Relaxed surfaces of SnLa2Pb4Te9 (C2/m)

Miller indices refer to the conventional cell with roughly a = 7.8 Å, b = 13.6 Å, c = 11.0 Å, beta = 90.0°. A slab's termination, or an adsorbate's site, needn't be the most stable one. Unless it was free, the lattice is the bulk crystal's, which may come from another functional.

A (001) slab (2 La, 4 Pb, 1 Sn and 9 Te atoms), relaxed in r2SCAN+rVV10 with the first 6 atoms held:
16
Lattice="7.914 0 0 3.957 6.7882 0 0 0 24.8074" pbc="T T F"
La 2.679 0 11.239
Pb 6.62 2.24 11.179
Pb 2.663 4.548 11.179
Te 0.035 0 13.198
Te 3.992 2.209 13.198
Te 7.949 4.579 13.198
Sn 0.008 0 7.98
Te 5.33 0 9.4
Te 1.303 2.21 9.35
Te 5.26 4.578 9.35
La 5.337 0 15.148
Pb 1.421 2.268 15.411
Pb 5.378 4.521 15.411
Te 6.708 2.29 16.936
Te 2.751 4.498 16.936
Te 2.671 0 16.951

A (010) slab (4 La, 8 Pb, 2 Sn and 18 Te atoms), relaxed in r2SCAN+rVV10:
32
Lattice="7.914 0 0 -0.0705 10.7557 0 0 0 26.9081" pbc="T T F"
Te -0.035 5.378 7.8
Te 2.67 1.601 7.865
Te 5.174 9.155 7.865
Pb 5.18 3.529 7.968
Pb 2.664 7.227 7.968
Sn 3.957 0 9.84
Te 6.44 1.723 9.974
La 1.243 3.469 9.984
La 6.6 7.287 9.984
Te 1.403 9.033 9.974
Te 3.922 5.378 10.101
Te 2.665 1.567 12.195
Te 5.178 9.189 12.195
Te -0.035 5.378 12.304
Pb 5.265 3.255 12.48
Pb 2.578 7.5 12.48
Pb 1.308 3.255 14.428
Pb 6.535 7.5 14.428
Te 3.922 5.378 14.604
Te 6.622 1.567 14.713
Te 1.221 9.189 14.713
Te -0.035 5.378 16.807
Te 2.483 1.723 16.934
La 5.2 3.469 16.924
La 2.643 7.287 16.924
Te 5.36 9.033 16.934
Sn 0 0 17.069
Pb 1.223 3.529 18.94
Pb 6.621 7.227 18.94
Te 6.627 1.601 19.043
Te 1.217 9.155 19.043
Te 3.922 5.378 19.108

A (132) slab (8 La, 16 Pb, 4 Sn and 36 Te atoms), relaxed in r2SCAN+rVV10 with the first 32 atoms held:
64
Lattice="13.2992 0 0 -0.0043 13.6748 0 0 0 31.7268" pbc="T T F"
Te 3.84 0.146 14.097
Pb 6.004 11.568 14.127
La 6.039 2.454 14.184
Te 3.804 4.782 14.206
Pb 5.982 6.988 14.159
Te 3.78 9.207 14.174
Te 8.42 9.303 14.237
Te 8.396 0.16 14.275
Te 8.367 4.691 14.313
Sn 1.744 6.997 14.275
Te 12.983 9.212 14.343
Pb 10.784 2.426 14.423
Te 13.007 4.787 14.375
Pb 10.805 7.007 14.391
La 10.748 11.541 14.365
Te 12.952 0.174 14.453
Pb 3.674 0.182 17.336
Pb 3.695 4.763 17.304
Te 1.527 7.015 17.274
Te 1.472 2.402 17.352
Te 6.112 2.498 17.414
La 3.727 9.323 17.361
Te 1.492 11.652 17.383
Sn 12.735 0.192 17.452
Te 10.675 2.407 17.521
La 8.44 4.735 17.543
Te 6.083 7.029 17.452
Te 6.054 11.561 17.49
Pb 8.497 0.202 17.568
Te 10.639 7.043 17.63
Pb 8.471 9.295 17.6
Te 10.694 11.656 17.552
Te 7.519 7.121 8.729
Te 1.858 2.501 10.767
Te 5.806 7.02 10.888
Te 6.139 2.374 10.997
Pb 8.066 4.945 11.021
Te 6.176 11.501 11.03
Te 10.738 2.45 11.112
La 8.37 9.233 11.051
Te 10.642 11.46 11.123
Pb 8.316 0.007 11.166
Sn 3.974 0.426 11.189
Te 10.743 6.958 11.177
La 13.029 4.679 11.304
Pb 12.975 0.537 11.368
Te 1.919 6.995 11.392
Pb 12.923 9.095 11.354
Te 12.56 0.194 20.335
La 1.449 2.51 20.423
Pb 1.504 6.652 20.359
Pb 1.551 11.769 20.373
Te 3.735 0.232 20.55
Sn 10.505 6.763 20.537
Te 3.741 4.739 20.615
Pb 6.163 7.182 20.561
Te 3.832 9.403 20.604
Pb 6.413 2.244 20.706
Te 8.34 4.815 20.73
Te 8.299 9.363 20.697
La 6.105 11.631 20.676
Te 8.673 0.169 20.839
Te 12.621 4.688 20.959
Te 6.959 0.068 22.997

A (021) slab (4 La, 8 Pb, 2 Sn and 18 Te atoms), relaxed in r2SCAN+rVV10 with the first 13 atoms held:
32
Lattice="7.914 0 0 -4.0275 12.7187 0 0 0 29.159" pbc="T T F"
Pb -1.294 5.601 12.526
La 5.306 1.042 12.755
Te 3.992 3.877 13.577
Te 5.24 8.348 13.561
Te -1.405 12.243 13.712
Pb 2.663 6.833 14.478
Sn 3.957 10.869 14.58
Pb 1.364 2.186 14.681
Te 1.405 9.494 15.447
Te 6.701 0.672 15.599
Te 0.035 5.142 15.582
La -1.278 7.977 16.404
Pb 5.321 3.418 16.633
Te 1.323 4.722 7.78
Pb 6.666 3.16 8.827
Sn 0.169 7.066 8.91
Te 5.427 5.789 9.628
Te 4.074 1.446 9.85
La 2.717 4.271 10.568
Pb -2.603 12.672 10.991
Te 0.025 2.678 11.569
Te 1.381 7.02 11.575
Te 2.766 11.036 11.998
Te -2.77 10.672 17.225
Te 2.669 2.048 17.457
Te 3.988 6.372 17.458
Pb 2.712 9.11 18.153
La 1.206 4.602 18.46
Te 6.448 3.3 19.545
Te -0.162 7.641 19.503
Pb 5.272 5.892 20.214
Te 1.748 6.424 21.064

A (011) slab (6 La, 12 Pb, 3 Sn and 27 Te atoms), relaxed in r2SCAN+rVV10 with the first 31 atoms held:
48
Lattice="7.914 0 0 -0.0705 17.3206 0 0 0 32.7528" pbc="T T F"
Te 0.035 7.302 12.161
Sn 3.957 15.962 12.161
Pb 1.364 4.293 12.353
Pb 2.663 12.121 13.403
Te 1.405 14.953 13.435
Te 3.992 9.034 13.533
La 5.306 6.086 13.696
Te 6.701 3.219 13.761
La 6.636 13.839 14.841
Te 5.24 16.706 14.777
Te 0.035 10.891 15.005
Te 2.623 4.972 15.102
Pb 1.364 7.804 15.134
Pb 2.663 15.632 16.185
Te 1.354 1.246 16.251
Sn 0.071 3.963 16.376
Te 3.992 12.623 16.376
Te 6.701 6.679 16.502
Pb 5.321 9.613 16.568
Pb 6.691 0.121 17.618
Te 5.432 2.953 17.65
Te 0.035 14.354 17.748
La 1.349 11.407 17.912
Te 2.744 8.539 17.976
Te 1.354 4.706 18.992
La 2.749 1.839 19.057
Te 3.992 16.212 19.22
Te 6.58 10.293 19.318
Pb 5.321 13.125 19.35
Pb 6.691 3.632 20.4
Te 0.106 0.623 20.592
Te 1.291 7.82 7.822
Sn 0.13 10.41 8.06
Te 5.405 9.505 9.229
Pb 6.638 6.777 9.42
La 2.697 8.385 10.574
Te 1.35 11.313 10.561
Te 4.037 5.471 10.836
Pb 6.613 10.378 12.037
Te 5.265 13.343 11.959
Te 2.8 12.018 20.707
Pb 1.552 14.67 20.856
Te 3.929 2.404 22.034
La 5.22 16.872 22.05
Te 6.769 13.859 22.309
Pb 1.567 0.899 23.308
Te 2.784 15.585 23.54
Te 6.985 15.618 24.355

A (130) slab (6 La, 12 Pb, 3 Sn and 27 Te atoms), relaxed in r2SCAN+rVV10 with the first 20 atoms held:
48
Lattice="10.7559 0 0 0.0779 13.6746 0 0 0 30.0014" pbc="T T F"
Te 5.43 2.404 12.993
Sn 0.078 6.935 13.04
Te 5.456 6.935 13.04
Te 5.482 11.467 13.087
Pb 3.428 4.681 14.331
Te 9.237 4.735 14.324
Te 9.225 9.16 14.312
Pb 3.402 0.1 14.371
Te 9.211 0.121 14.421
La 3.515 9.241 14.359
Te 1.674 6.944 15.588
Pb 7.483 6.965 15.637
La 7.449 11.499 15.65
Te 1.649 2.331 15.684
Pb 7.457 2.384 15.677
Te 1.738 11.58 15.696
Te 5.482 9.274 16.922
Sn 0.052 0.13 16.968
Te 5.43 0.13 16.968
Te 5.456 4.662 17.015
Te 1.734 2.016 7.719
Pb 7.36 2.338 8.132
Te 5.589 4.536 9.035
Te 5.706 0.004 9.144
Sn 0.187 0.255 9.161
La 3.612 2.251 10.157
Te 9.278 2.381 10.492
Te 9.277 6.923 10.484
Pb 3.558 6.891 10.569
Pb 3.702 11.519 10.615
Te 1.857 9.206 11.646
Te 1.892 4.695 11.674
La 7.44 4.662 11.663
Te 1.869 13.643 11.67
Pb 7.298 0.338 11.76
Pb 7.553 8.951 11.81
Pb 3.282 6.594 18.054
Pb 3.538 11.665 18.1
Te 0.984 4.372 18.177
Te 9.246 11.709 18.222
Te 8.99 2.163 18.443
La 3.543 2.381 18.479
Te 8.588 7.496 18.721
Te 1.615 0.108 19.428
Pb 7.198 0.059 19.498
La 7.426 4.615 19.515
Te 10.42 5.966 20.148
Te 5.399 2.819 20.925
